Crystal record: YInOS2 (P4/nmm)

YInOS2 was derived from LaInOSe2 (Aem2; itself a constructed crystal) by replacing La by Y, then replacing Se by S.

Method
We optimised the atoms and lattice with plane-wave r2SCAN in VASP, keeping the symmetry. We then ran the hybrid HSE06 (VASP) on the result. For comparison we relaxed it with PBEsol (VASP) and the machine-learned potential MACE-MPA-0.

Computing times, on virtual CPUs of a shared Intel Xeon server
Method | k-points | One run
r2SCAN (VASP) | 2×8×8 | 5.7 min on 2 CPUs
PBEsol (VASP) | 2×8×8 | 2 min on 2 CPUs
LAK (VASP) | 2×8×8 | 6.5 min on 2 CPUs
OFR2 (VASP) | 2×8×8 | 1.8 min on 4 CPUs
HSE06 (VASP) | 1×5×5 | 5.2 min on 16 CPUs
RS-DDH (VASP) | 1×5×5 | 5.1 min on 12 CPUs
MACE-MPA-0 | n/a | under 1 s on 1 CPU
One run is the wall time to compute the 10-atom cell from scratch, at fixed geometry with those k-points, plus any analysis of its bands, orbitals and charges, which differs between methods. One run of RS-DDH (VASP) leaves out the run for its permittivity.

The formation energy's elemental references include the S8 molecule.

Structure
The crystal is tetragonal, P4/nmm (No. 129, origin choice 1), with a = 3.867 Å, c = 12.901 Å. Its sites are O 2a (0, 0, 0); S 2c (0, 1/2, 0.2014), 2c (1/2, 0, 0.4152); In 2c (0, 1/2, 0.3864); Y 2c (1/2, 0, 0.0875). Y has 4 O at 2.24 Å; In has 6 S at 2.39 to 2.76 Å.

Properties
Property | Method and value
Band gap (eV) | r2SCAN gives 1.59, HSE06 gives 2.27, PBEsol gives 1.18
Formation energy (eV/atom) | r2SCAN gives −2.113, PBEsol gives −1.905, MACE-MPA-0 gives −1.864
Volume per atom (Å³) | r2SCAN gives 19.29, PBEsol gives 18.80, MACE-MPA-0 gives 19.82
Bulk modulus (GPa) | r2SCAN gives 85, PBEsol gives 84, MACE-MPA-0 gives 73
Harmonic-mean electron mass (m_e) | r2SCAN gives 0.964
Shear modulus (GPa) | r2SCAN gives 37, PBEsol gives 39, MACE-MPA-0 gives 37
Debye temperature from elasticity (K) | r2SCAN gives 341, PBEsol gives 348, MACE-MPA-0 gives 340
Highest TO phonon at Γ (cm⁻¹) | PBEsol gives 526, MACE-MPA-0 gives 531

In r2SCAN the gap is nearly direct; the valence edge is mainly S p and O p; the conduction edge is mainly S p and In s.

Stability
At 0 K, PBEsol finds no imaginary vibration at the zone centre.